Relaxed point defects in Sr2CaTi3O9 (P4/mmm)

Each is one defect in a periodic cell, named by the atoms that it adds and removes. Nearby atoms may have rearranged, and its site needn't be the most stable one. Unless it was free, the lattice is the bulk crystal's, which may come from another functional.

Sr in place of one O atom (Ca8O71Sr17Ti24, charge +4), loosely relaxed in r2SCAN:
120
Lattice="7.7783 7.7783 0 -7.7783 7.7783 0 0 0 11.6635" pbc="T T T"
Ca -0.002 7.806 0.024
O -1.499 1.829 0.111
O 1.5 1.826 0.111
O -3.737 10.232 1.706
O 3.737 10.231 1.704
O -1.618 3.867 1.815
O 1.616 3.867 1.812
O -3.921 5.536 1.833
O 3.921 5.536 1.832
O -5.438 7.818 1.809
O 5.438 7.817 1.807
Sr 0 0.904 1.861
Ti -5.818 5.917 1.921
Ti -1.938 5.942 1.945
Ti 1.938 5.942 1.946
Ti 5.818 5.917 1.921
O 0 6.156 1.938
O -2.298 7.792 1.89
O 2.299 7.792 1.895
Ti -5.453 9.931 1.851
Ti 5.452 9.931 1.852
O -1.511 11.681 1.898
O 1.51 11.681 1.895
O 0 14.148 1.928
O 0 9.293 1.994
Ti -1.8 9.808 1.956
Ti 1.8 9.808 1.956
O -1.727 1.865 3.623
O 1.727 1.867 3.623
O -1.945 9.73 3.847
O 1.944 9.732 3.846
Sr 0 3.939 3.928
O -1.977 5.826 3.854
O 1.976 5.824 3.854
O -5.849 5.86 3.869
O 5.848 5.861 3.869
Sr -3.889 7.758 3.944
Sr 3.889 7.758 3.945
Sr -3.941 3.977 3.955
Sr 3.941 3.976 3.954
Sr 0.001 7.78 3.988
Sr 0 11.71 3.98
Sr 0 15.378 4.414
O -3.926 9.724 5.673
O 3.926 9.724 5.672
O -1.92 3.859 5.753
O 1.921 3.859 5.753
O -3.879 5.809 5.824
O 0 5.834 5.832
O 3.88 5.809 5.824
O -1.955 7.762 5.84
O 1.956 7.762 5.84
O -1.959 11.658 5.813
O 1.96 11.658 5.813
O 0 1.895 5.916
Ti -5.782 5.8 5.894
Ti -1.939 5.831 5.865
Ti 1.939 5.831 5.865
Ti 5.782 5.8 5.894
O -5.81 7.767 5.886
O 5.81 7.767 5.886
Ti -5.814 9.737 5.943
Ti -1.97 9.714 5.873
O 0 9.711 5.895
Ti 1.971 9.715 5.874
Ti 5.814 9.737 5.943
O 0 13.569 5.947
Sr -0.001 11.65 7.747
Sr 0 0.007 7.816
Sr -3.867 3.877 7.814
Sr 0 3.876 7.768
Sr 3.867 3.877 7.814
O -1.963 5.74 7.79
O 1.964 5.738 7.79
O -5.745 5.768 7.795
O 5.745 5.77 7.795
Sr 0 7.81 7.783
O -2.119 9.715 7.77
O 2.12 9.717 7.77
O -5.699 9.769 7.804
O 5.699 9.768 7.804
Sr -3.887 7.781 7.861
Sr 3.886 7.781 7.862
O 0.001 2.084 9.578
O 0.001 9.907 9.555
O 0 5.548 9.726
O -6.011 7.736 9.685
O -1.733 7.747 9.698
O 1.735 7.747 9.694
O 6.012 7.736 9.686
O 0 13.376 9.658
Ti -1.991 13.563 9.709
Ti 1.99 13.563 9.709
Ti -1.905 5.84 9.767
Ti 1.905 5.84 9.767
O -3.877 5.998 9.842
O 3.878 5.998 9.844
Ti -1.93 9.71 9.802
Ti 1.927 9.71 9.802
O -2.19 11.629 9.764
O 2.191 11.629 9.767
Ti -1.931 1.947 9.869
Ti 1.929 1.947 9.869
O -2.165 3.835 9.902
O 2.167 3.835 9.904
O -3.918 9.462 10.025
O 3.919 9.463 10.025
Ca 0 15.163 11.122
Ca -0.001 3.99 11.613
Ca -3.982 4.103 11.562
Ca 3.984 4.102 11.561
Ca -0.001 11.69 11.609
O -1.827 13.556 11.639
O 1.829 13.56 11.639
O -1.889 5.899 11.66
O 1.887 5.904 11.66
Ca -3.784 7.677 11.657
Ca 3.778 7.68 11.658
O -1.678 9.681 11.65
O 1.679 9.674 11.651

Sr in place of one Ti atom (Ca8O72Sr17Ti23, charge -2), loosely relaxed in r2SCAN:
120
Lattice="7.7783 7.7783 0 -7.7783 7.7783 0 0 0 11.6635" pbc="T T T"
Ca 3.825 7.828 0.015
Ca -3.793 11.656 0.023
Ca -0.07 11.701 0.021
Ca -3.865 7.568 0.097
Ca 3.738 11.603 0.108
O 1.441 4.192 1.408
O -0.312 1.331 1.63
O 1.665 11.635 1.731
Sr 1.843 2.015 1.823
O 0.039 9.404 1.795
O -3.826 5.423 1.868
O 3.882 5.438 1.877
Ti 1.879 5.872 1.888
Ti 5.755 5.865 1.919
O -0.028 6.296 1.881
O 5.343 7.709 1.861
O -2.287 7.775 1.895
Ti 1.935 9.694 1.928
Ti -1.958 9.797 1.925
Ti 5.794 9.752 1.912
O -1.503 11.683 1.901
Ti 1.907 13.62 1.932
O 0.013 13.945 1.877
O -1.54 3.873 1.967
Ti -1.959 5.857 1.952
O -5.335 7.555 2.027
O 2.281 7.817 2.046
O 3.862 10.048 2.005
O -3.69 10.26 1.978
O 1.909 5.72 3.849
O -1.888 1.927 3.879
Sr -3.885 3.899 3.908
O -1.908 5.824 3.885
Sr -0.003 7.822 3.87
Sr 3.875 7.804 3.921
Sr 7.759 7.777 3.877
O -1.887 9.73 3.897
O 1.91 9.776 3.876
Sr 0.007 11.675 3.87
O 1.913 13.51 3.894
O -1.922 13.594 3.874
Sr -0.039 3.94 3.973
Sr 3.917 3.924 3.978
Sr -3.876 7.826 3.952
O -5.823 9.705 4.073
Ti 5.801 5.84 5.846
O -3.868 5.954 5.806
O 3.903 5.954 5.802
O -1.804 7.779 5.788
O 1.86 7.769 5.828
O 5.973 7.773 5.784
Ti 5.819 9.712 5.85
Ti 1.899 9.758 5.84
O 0.029 9.856 5.788
O 2.119 11.653 5.798
Ti 1.905 13.582 5.848
Ti 1.9 1.96 5.889
O -0.006 2.071 5.865
O -2.041 3.892 5.866
O 2.09 3.9 5.856
O 0.014 5.717 5.874
Ti 1.91 5.81 5.865
Ti -1.986 5.851 5.853
O -5.926 7.743 5.946
O 3.914 9.603 5.855
Ti -1.95 9.72 5.869
O -2.043 11.679 5.894
O 0.01 13.483 5.865
O -3.848 9.615 5.955
O -1.857 1.883 7.798
O 1.858 2.065 7.835
Sr -0.06 3.874 7.833
Sr 3.84 3.858 7.825
O 2 5.766 7.795
O -1.935 5.916 7.781
O 5.835 5.934 7.791
Sr -3.984 7.744 7.775
Sr -0.022 7.753 7.758
Sr 3.796 7.758 7.769
Sr 7.715 7.779 7.761
O -1.723 9.677 7.774
O 1.893 9.82 7.769
Sr 3.851 11.612 7.805
Sr -0.043 11.654 7.812
O 2.001 13.425 7.774
O -3.799 9.552 9.449
O -6.091 7.706 9.477
O 1.692 7.812 9.549
O -2.104 3.915 9.631
O 3.914 9.447 9.606
Ti -1.996 9.684 9.745
O -2.164 11.698 9.673
Ti 1.905 13.615 9.73
Ti 1.913 1.974 9.776
O 0.041 5.585 9.787
Ti -2.007 5.839 9.751
Ti 5.774 5.824 9.759
Ti 1.908 5.864 9.819
O -3.852 6.115 9.755
O 3.923 6.131 9.773
O -1.624 7.787 9.828
Ti 1.892 9.733 9.762
Ti 5.755 9.684 9.783
O 0.022 13.345 9.777
O 6.143 7.8 9.891
O 0.046 10.03 9.898
O 2.273 11.65 9.863
O 0.032 2.197 9.989
O 2.258 3.92 9.972
O -5.396 9.211 11.399
Ca 0.085 15.404 11.537
Ca -0.32 3.953 11.575
O -5.805 5.957 11.628
O 1.999 6.296 11.624
Ca 0.027 7.818 11.645
O 2.125 9.543 11.638
O -2.039 9.798 11.631
O 5.537 9.95 11.641
O -1.936 5.771 11.658
O -1.911 13.504 11.659

Ca in place of one O atom (Ca9O71Sr16Ti24, charge +4), loosely relaxed in r2SCAN:
120
Lattice="7.7783 7.7783 0 -7.7783 7.7783 0 0 0 11.6635" pbc="T T T"
O -2.017 5.735 0.014
O 2.017 5.739 0.014
O -5.756 5.774 0.025
O 5.755 5.774 0.025
O -5.479 9.763 0.012
O -2.212 9.803 0.045
O 2.211 9.801 0.045
O 5.478 9.762 0.011
Ca 0 1.819 0.513
O -0.001 9.719 1.638
O -6.283 7.992 1.74
O 6.285 7.994 1.74
O -1.473 3.642 1.8
O 1.482 3.648 1.801
O 0 5.984 1.838
Ti -1.946 5.925 1.909
Ti 1.947 5.924 1.91
O -1.978 7.78 1.89
O 1.976 7.78 1.893
Ti -1.897 9.737 1.891
Ti 1.897 9.737 1.891
Ti -1.953 13.532 1.921
O 0 13.45 1.852
Ti 1.953 13.532 1.921
O -3.886 5.821 1.967
O 3.886 5.824 1.967
Ti -5.558 9.722 2.04
Ti 5.558 9.721 2.04
O -1.964 11.667 2.016
O 1.963 11.667 2.016
O -3.808 9.715 2.263
O 3.808 9.717 2.262
O -1.81 1.927 3.886
O 1.809 1.926 3.885
Sr 0.001 3.92 3.916
O -1.928 5.742 3.852
O 1.928 5.744 3.852
O -5.844 5.954 3.86
O 5.844 5.954 3.86
Sr 0 7.753 3.905
O -1.733 9.701 3.881
O 1.733 9.702 3.882
Sr 0 11.687 3.904
Sr 0 15.523 3.902
Sr -3.837 7.727 3.981
Sr 3.837 7.728 3.981
Sr -3.836 11.716 3.985
Sr 3.835 11.715 3.985
O -3.892 5.782 5.831
Ti -1.931 5.812 5.834
Ti 1.931 5.812 5.834
O 3.891 5.783 5.832
Ti -5.846 5.851 5.823
O 0 5.875 5.839
Ti 5.847 5.851 5.823
O -1.994 7.767 5.788
O 1.993 7.768 5.788
Ti -1.907 9.714 5.789
Ti 1.907 9.714 5.789
O -3.882 9.769 5.787
O 3.881 9.769 5.788
O -1.896 11.68 5.803
O 1.895 11.68 5.802
O 0 13.671 5.826
Ti -1.917 1.936 5.87
O 0 1.883 5.87
Ti 1.918 1.936 5.87
O -1.905 3.886 5.891
O 1.904 3.886 5.89
O -5.765 7.782 5.868
O 5.765 7.782 5.868
O 0 9.669 5.938
Sr -3.877 7.784 7.698
Sr 3.877 7.784 7.698
Sr -3.887 11.634 7.725
Sr 3.887 11.634 7.724
O -1.863 1.92 7.827
O 1.862 1.921 7.827
Sr 0 3.867 7.837
O -1.951 5.908 7.793
O 1.951 5.907 7.792
Sr -7.778 7.777 7.803
Sr 0 7.771 7.79
O -1.898 9.71 7.814
O 1.897 9.711 7.813
Sr 0 11.651 7.773
O -1.914 13.624 7.801
O 1.914 13.623 7.801
O -3.895 9.424 9.619
O 3.894 9.424 9.619
O -2.231 3.922 9.703
O 2.23 3.922 9.704
O 0 5.686 9.73
Ti -5.799 5.819 9.69
Ti -1.976 5.847 9.696
Ti 1.977 5.848 9.695
Ti 5.799 5.819 9.69
O -3.904 6.144 9.738
O 3.903 6.144 9.738
Ti -1.976 9.727 9.708
Ti 1.977 9.726 9.708
O -2.246 11.667 9.746
O 2.245 11.667 9.747
Ti -5.784 9.72 9.776
Ti 5.785 9.721 9.776
O 0 13.265 9.837
O -6.166 7.775 9.879
O -1.721 7.801 9.898
O 1.72 7.801 9.895
O 6.166 7.774 9.879
O 0 9.949 9.941
O -0.001 2.326 10.052
Ca -3.883 3.957 11.537
Ca 3.883 3.958 11.537
Ca -3.862 7.815 11.491
Ca 3.862 7.815 11.492
Ca 0.001 7.911 11.573
Ca 0.001 11.581 11.632
Ca 0 14.769 11.57
Ca 0.001 4.507 11.651

Ca in place of one Ti atom (Ca9O72Sr16Ti23, charge -2), loosely relaxed in r2SCAN:
120
Lattice="7.7783 7.7783 0 -7.7783 7.7783 0 0 0 11.6635" pbc="T T T"
Ca -3.981 7.725 0.015
Ca 3.777 7.847 0.029
Ca 0.041 7.88 0.015
Ca -0.073 11.695 0.013
Ca 3.864 11.673 0.079
O 1.427 4.103 1.656
O 1.64 11.634 1.74
O -0.206 1.462 1.795
O -0.045 6.278 1.838
O 5.409 7.733 1.803
O -2.315 7.777 1.802
O -3.713 10.213 1.77
Ti -1.947 1.98 1.913
Ca 1.93 1.988 1.857
O -3.865 5.442 1.903
O 3.885 5.471 1.907
Ti -5.831 5.858 1.921
Ti -1.967 5.888 1.92
Ti 1.899 5.851 1.891
Ti 5.801 5.872 1.913
O 0.029 9.398 1.926
Ti 1.931 9.717 1.926
Ti -1.947 9.798 1.906
O 3.858 10.035 1.909
O 0.002 13.945 1.864
O -1.603 3.884 1.995
O 2.26 7.807 2.02
O -1.528 11.686 1.962
O -5.397 7.604 2.054
Sr -3.876 3.884 3.886
Sr 0.004 3.912 3.916
O 1.918 5.783 3.871
O 5.848 5.849 3.87
O -1.923 5.866 3.87
Sr -7.751 7.788 3.872
Sr -3.872 7.788 3.941
Sr 0.02 7.797 3.888
Sr 3.879 7.786 3.889
O -1.963 9.706 3.878
O 5.84 9.691 3.884
O 1.947 9.766 3.886
Sr -3.872 11.67 3.915
Sr 0.032 11.67 3.878
O 1.921 13.507 3.892
O 1.959 1.98 4.033
O 0.017 5.714 5.842
Ti 1.911 5.81 5.844
O -3.865 5.946 5.837
Ti -1.972 5.859 5.847
O 3.909 5.95 5.826
Ti 5.807 5.853 5.827
O -1.797 7.778 5.791
O 5.981 7.77 5.782
O 3.911 9.595 5.828
Ti -1.975 9.717 5.849
Ti 5.804 9.712 5.838
O 0.018 9.838 5.829
Ti 1.917 9.75 5.835
O 2.11 11.646 5.795
O 0.011 13.482 5.839
Ti 1.906 13.582 5.843
Ti 1.91 1.964 5.867
O 0.004 2.058 5.899
O -2.035 3.889 5.853
O 2.096 3.904 5.851
O -5.921 7.748 5.919
O 1.859 7.769 5.863
O -3.856 9.605 5.897
O -2.039 11.668 5.867
Sr 7.714 7.803 7.749
O 1.991 2.044 7.835
Sr -0.068 3.894 7.805
Sr 3.839 3.895 7.809
O 1.969 5.741 7.806
O -1.891 5.911 7.784
O 5.866 5.911 7.79
Sr -3.977 7.797 7.793
Sr -0.036 7.8 7.766
Sr 3.805 7.78 7.773
O -1.882 9.644 7.792
O 5.838 9.629 7.786
O 1.983 9.797 7.775
Sr -0.068 11.669 7.779
Sr 3.85 11.657 7.778
O 1.964 13.408 7.771
O -6.079 7.688 9.449
O -2.172 3.887 9.601
O 1.683 7.769 9.586
O -3.851 6.127 9.727
O 3.913 9.387 9.73
O 0.059 10.027 9.731
O -2.196 11.662 9.655
Ti 1.887 13.635 9.729
Ti 1.892 1.997 9.788
O 0.004 2.237 9.8
O 0.039 5.522 9.822
Ti -2.002 5.859 9.761
Ti 1.883 5.88 9.786
Ti 5.792 5.87 9.751
O 3.93 6.112 9.756
O -3.816 9.423 9.786
Ti -1.983 9.718 9.768
Ti 5.764 9.725 9.762
Ti 1.911 9.776 9.752
O 0.027 13.292 9.795
O -1.592 7.757 9.871
O 6.176 7.772 9.89
O 2.314 11.634 9.895
O 2.279 3.874 9.99
O -5.825 9.161 11.473
O -2.071 2.16 11.64
Ca -0.231 3.926 11.636
Ca 4.006 4.005 11.647
O -5.784 5.986 11.63
O 2.032 6.153 11.647
Ca -7.723 7.726 11.637
O 1.962 9.508 11.64
O -1.755 9.843 11.638
O -1.998 5.639 11.654
O -1.935 13.44 11.657

Ti in place of one O atom (Ca8O71Sr16Ti25, charge +4), relaxed in r2SCAN:
120
Lattice="7.7783 7.7783 0 -7.7783 7.7783 0 0 0 11.6635" pbc="T T T"
O -2.033 5.747 0.018
O 2.035 5.743 0.018
O -1.787 9.833 0.014
O 1.788 9.835 0.014
O -2.01 13.514 0.007
O 2.015 13.516 0.008
Ca 0.001 14.558 0.001
O -1.676 2.423 0.065
O 1.67 2.424 0.07
Ti -0.002 1.476 0.457
O -6.487 8.164 1.522
O 6.484 8.161 1.52
O -3.868 9.32 1.711
O 3.868 9.323 1.709
O -1.592 7.791 1.845
O 1.595 7.79 1.844
O 0.002 5.528 1.871
Ti -1.953 5.843 1.929
Ti 1.941 5.839 1.93
O -3.93 6.238 1.933
O 3.935 6.238 1.932
Ti -1.892 9.649 1.936
Ti 1.895 9.648 1.936
O 0.004 13.258 1.856
Ti -2.022 13.414 1.949
Ti 2.018 13.411 1.949
Ti -5.599 9.838 1.997
Ti 5.601 9.839 1.998
O 0 10.071 1.989
O -2.366 11.651 1.979
O 2.368 11.65 1.98
O -2.329 3.945 2.071
O 2.335 3.944 2.07
O -5.875 5.937 3.842
O 5.878 5.936 3.842
O -5.834 9.671 3.843
O 5.834 9.67 3.842
Sr -0.001 15.55 3.83
Sr -0.003 3.94 3.925
O -1.92 5.911 3.882
O 1.923 5.91 3.882
Sr -0.001 7.775 3.939
O -2.011 9.704 3.862
O 2.012 9.704 3.861
Sr -3.857 7.762 3.974
Sr 3.856 7.761 3.974
Sr -0.001 11.659 3.967
Sr -3.901 3.918 4.058
Sr 3.9 3.919 4.057
O 0.001 1.951 5.812
O -1.923 3.901 5.835
O 1.926 3.9 5.837
O -3.887 5.837 5.819
Ti -1.942 5.845 5.834
Ti 1.938 5.847 5.835
O 3.89 5.837 5.819
Ti 5.846 5.847 5.85
O 0.002 5.858 5.832
O -5.818 7.799 5.846
O -1.959 7.806 5.834
O 1.963 7.806 5.832
O 5.822 7.799 5.845
O 0.001 9.728 5.847
O -1.924 11.696 5.818
O 1.928 11.695 5.817
Ti 1.929 13.626 5.848
Ti -5.852 9.699 5.874
Ti -1.957 9.711 5.868
Ti 1.952 9.711 5.868
Ti 5.848 9.697 5.878
O -3.916 9.759 5.86
O 3.918 9.759 5.86
O 0.002 13.647 5.87
Sr 0 3.905 7.706
O -1.886 1.918 7.846
O 1.887 1.916 7.847
Sr 3.859 3.86 7.786
O -5.785 5.891 7.785
O -1.923 5.934 7.788
O 1.925 5.935 7.789
O 5.789 5.891 7.785
Sr -3.891 7.76 7.787
Sr -0.002 7.785 7.767
Sr 3.888 7.76 7.787
O -2.016 9.719 7.803
O 2.016 9.717 7.802
Sr 0 11.637 7.788
Sr 3.915 11.638 7.786
Sr -0.001 15.531 7.826
O 1.651 3.949 9.623
O -1.649 3.951 9.623
O 0.002 13.709 9.649
O -3.877 5.588 9.729
O 3.878 5.587 9.729
Ti -1.946 5.805 9.701
Ti 1.943 5.808 9.703
O 0.001 9.494 9.705
O -1.747 11.66 9.699
O 1.75 11.66 9.699
Ti -1.992 13.517 9.694
Ti 1.99 13.52 9.693
O -2.231 7.806 9.844
O 2.233 7.805 9.846
Ti -5.835 9.695 9.776
Ti -1.973 9.676 9.775
Ti 1.965 9.676 9.774
Ti 5.829 9.692 9.778
O 0.001 6.156 9.873
O -5.59 7.804 9.891
O 5.591 7.805 9.892
O -3.943 9.999 9.913
O 3.944 9.999 9.909
O 0.001 1.609 9.997
Ca -0.002 4.319 11.472
Ca -3.846 3.915 11.631
Ca 3.842 3.92 11.633
Ca -3.895 7.596 11.618
Ca 3.893 7.598 11.622
Ca -0.003 7.844 11.602
Ca -0.002 11.403 11.567

Ti in place of one O atom (Ca8O71Sr16Ti25, charge +6), loosely relaxed in r2SCAN:
120
Lattice="7.7783 7.7783 0 -7.7783 7.7783 0 0 0 11.6635" pbc="T T T"
O -1.64 1.714 0.016
Ca -0.176 7.871 0.013
Ca 3.928 4.098 0.094
Ti 0.288 1.685 0.171
O -6.462 8.233 1.189
O 0.056 2.634 1.684
O -2.293 3.908 1.736
O 1.684 7.801 1.665
O 3.922 9.441 1.748
O 3.903 6.151 1.841
O -3.898 9.365 1.784
O 0.053 13.313 1.832
O 0.024 5.637 1.922
Ti -2.023 5.948 1.937
Ti 1.916 5.889 1.933
O -3.919 6.23 1.913
O 6.145 7.75 1.893
Ti 1.892 9.661 1.862
Ti -1.942 9.765 1.938
Ti 5.707 9.824 1.934
O 0.016 9.992 1.949
O -2.223 11.633 1.886
Ti 1.978 13.408 1.918
Ti 5.785 5.889 1.951
O -1.663 7.796 1.985
Ti -5.622 9.913 2.004
O 2.375 3.948 2.086
O 2.308 11.661 2.063
O -1.869 1.997 3.802
O 1.969 5.994 3.843
O -5.85 6.05 3.818
Sr 7.776 7.776 3.85
O -5.859 9.577 3.796
O 2.006 9.606 3.843
Sr 0.017 3.982 3.904
O -1.949 5.77 3.857
Sr -3.835 7.794 3.95
Sr 0.019 7.792 3.899
Sr 3.9 7.789 3.913
O -1.992 9.751 3.867
Sr 0.001 11.67 3.903
O -1.928 13.587 3.861
Sr -3.842 3.911 3.966
Sr -3.8 11.755 4
O 1.902 3.901 5.699
O 0.024 1.894 5.831
Ti -1.9 1.965 5.817
Ti 1.96 1.971 5.824
O -1.865 3.881 5.831
O -3.887 5.802 5.803
O 3.91 5.802 5.839
Ti -5.821 5.879 5.785
Ti -1.913 5.853 5.815
O 0.018 5.903 5.834
O -1.978 7.778 5.809
O 5.799 7.797 5.811
Ti -1.917 9.749 5.824
O 0.026 9.68 5.816
Ti 1.982 9.725 5.793
O -3.901 9.797 5.825
O 3.936 9.787 5.803
O -1.863 11.678 5.83
O 1.912 11.697 5.756
Ti -1.91 13.64 5.819
O 0.017 13.7 5.809
Ti 1.967 5.858 5.866
O -5.758 7.833 5.933
O 2.026 7.778 5.929
Sr -3.852 3.909 7.676
Sr -0.035 3.939 7.726
Sr -3.812 7.764 7.681
Sr -0.004 7.833 7.724
Sr -3.808 11.705 7.67
Sr 0.012 11.673 7.706
Sr -0.033 15.52 7.746
O -1.901 1.951 7.831
O 1.975 5.689 7.84
O -1.965 5.794 7.776
O -5.841 5.882 7.79
Sr 3.928 7.816 7.752
O -1.973 9.723 7.771
O 2.033 9.729 7.802
O -1.914 13.584 7.777
O 1.937 2.16 7.859
O 2.359 11.679 9.644
Ti -1.995 2.006 9.724
O 0.031 5.588 9.686
Ti 5.767 5.811 9.683
Ti -2.003 5.934 9.697
O 3.837 5.95 9.745
O -3.884 6.178 9.723
O -1.649 7.789 9.671
Ti -5.763 9.541 9.667
Ti -1.956 9.747 9.725
Ti 1.919 9.803 9.726
O 0.036 10.012 9.684
Ti 1.979 13.487 9.67
Ti 1.879 6.061 9.775
O 6.085 7.679 9.766
O -3.917 9.433 9.792
O -2.237 11.61 9.766
O 0.044 13.226 9.791
O 0.063 2.281 9.929
O -2.192 3.877 9.896
O -6.194 7.81 9.919
O 1.677 7.835 9.868
O 3.946 9.438 9.923
O 1.949 2.589 11.473
Ca -0.196 4.423 11.638
O 1.935 5.553 11.591
O -1.821 9.654 11.649
Ca -0.178 11.48 11.647
Ca 3.778 11.635 11.632
O -2.008 13.506 11.65
Ca -0.043 14.612 11.578
O -5.712 5.733 11.662
O -1.914 6.019 11.65
Ca -3.95 7.669 11.653
Ca 4.131 7.744 11.659
O 1.859 10.019 11.656

Ti in place of one O atom (Ca8O71Sr16Ti25, charge +5, atomic moments summing to 0.8 μB), loosely relaxed in r2SCAN:
120
Lattice="7.7783 7.7783 0 -7.7783 7.7783 0 0 0 11.6635" pbc="T T T"
O -5.753 5.759 0.021
O -2.024 5.759 0.018
O 2.027 5.755 0.018
O 5.757 5.758 0.02
O -1.774 9.803 0.019
O 1.777 9.808 0.019
Ca 0.001 14.567 0.044
O -1.661 2.487 0.08
O 1.66 2.488 0.082
Ti 0 1.538 0.352
O -6.51 8.24 1.502
O 6.51 8.239 1.502
O -3.849 9.277 1.723
O 3.849 9.279 1.724
O 0.003 5.473 1.877
Ti -1.948 5.824 1.934
Ti 1.937 5.821 1.934
O -3.922 6.213 1.939
O 3.927 6.214 1.939
O -1.575 7.777 1.857
O 1.577 7.777 1.854
Ti -1.864 9.629 1.94
Ti 1.863 9.629 1.94
O 0.003 13.259 1.875
Ti -5.532 9.815 1.972
Ti 5.533 9.814 1.972
O 0 10.085 2.001
O -2.379 11.625 1.964
O 2.379 11.626 1.966
Ti -2.037 13.376 1.955
Ti 2.032 13.375 1.955
O -2.34 3.925 2.068
O 2.344 3.925 2.068
O -5.865 5.924 3.841
O 5.868 5.922 3.841
O -5.856 9.665 3.813
O 5.857 9.664 3.813
Sr -0.001 15.523 3.833
O -1.918 5.897 3.882
O 1.92 5.897 3.881
O -2.006 9.703 3.862
O 2.006 9.702 3.862
Sr -0.003 3.958 3.977
Sr -3.851 7.747 3.982
Sr 3.849 7.747 3.98
Sr -0.001 7.766 3.953
Sr -0.002 11.655 3.987
Sr -3.9 3.915 4.067
Sr 3.899 3.916 4.067
O 0.001 1.953 5.81
O -1.929 3.894 5.837
O 1.931 3.894 5.838
O -3.888 5.838 5.829
Ti -1.945 5.843 5.838
O 0.001 5.847 5.836
Ti 1.941 5.845 5.838
O 3.891 5.838 5.829
O -5.826 7.798 5.84
O -1.954 7.803 5.835
O 1.956 7.803 5.835
O 5.83 7.798 5.84
O -1.93 11.693 5.827
O 1.932 11.693 5.826
Ti -5.849 9.693 5.857
O -3.92 9.748 5.851
Ti -1.957 9.708 5.87
O 0.001 9.728 5.859
Ti 1.951 9.708 5.87
O 3.921 9.747 5.851
Ti 5.845 9.693 5.86
Ti -1.931 13.621 5.853
O 0.001 13.639 5.863
Ti 1.927 13.621 5.852
Sr -0.001 3.912 7.696
O -5.796 5.898 7.793
O -1.93 5.935 7.785
O 1.932 5.936 7.786
O 5.799 5.898 7.793
Sr -3.889 7.759 7.78
Sr -0.002 7.781 7.766
Sr 3.887 7.759 7.781
O -2.025 9.726 7.809
O 2.026 9.725 7.808
Sr -3.905 11.647 7.78
Sr -0.001 11.637 7.789
Sr 3.902 11.646 7.78
Sr -0.001 15.529 7.817
O -1.879 1.913 7.851
O 1.88 1.913 7.851
O -1.645 3.956 9.615
O 1.648 3.956 9.615
O -3.877 5.597 9.738
O 3.879 5.597 9.738
Ti -1.949 5.81 9.69
Ti 1.946 5.813 9.691
O 0.001 9.505 9.695
O -1.736 11.672 9.723
O 1.74 11.672 9.722
Ti -1.979 13.527 9.7
Ti 1.977 13.528 9.698
O 0.002 13.746 9.673
O -2.235 7.815 9.834
O 2.237 7.815 9.836
Ti -5.794 9.705 9.75
Ti -1.962 9.676 9.774
Ti 1.956 9.675 9.774
Ti 5.791 9.705 9.752
O 0.001 6.171 9.857
O -5.57 7.827 9.901
O 5.571 7.827 9.902
O -3.939 10.025 9.922
O 3.94 10.025 9.92
O 0.002 1.57 10.032
Ca -0.001 4.365 11.433
Ca -3.857 3.954 11.615
Ca 3.85 3.957 11.617
Ca -3.875 7.563 11.611
Ca 3.872 7.564 11.614
Ca -0.004 7.842 11.595
Ca -0.002 11.413 11.565
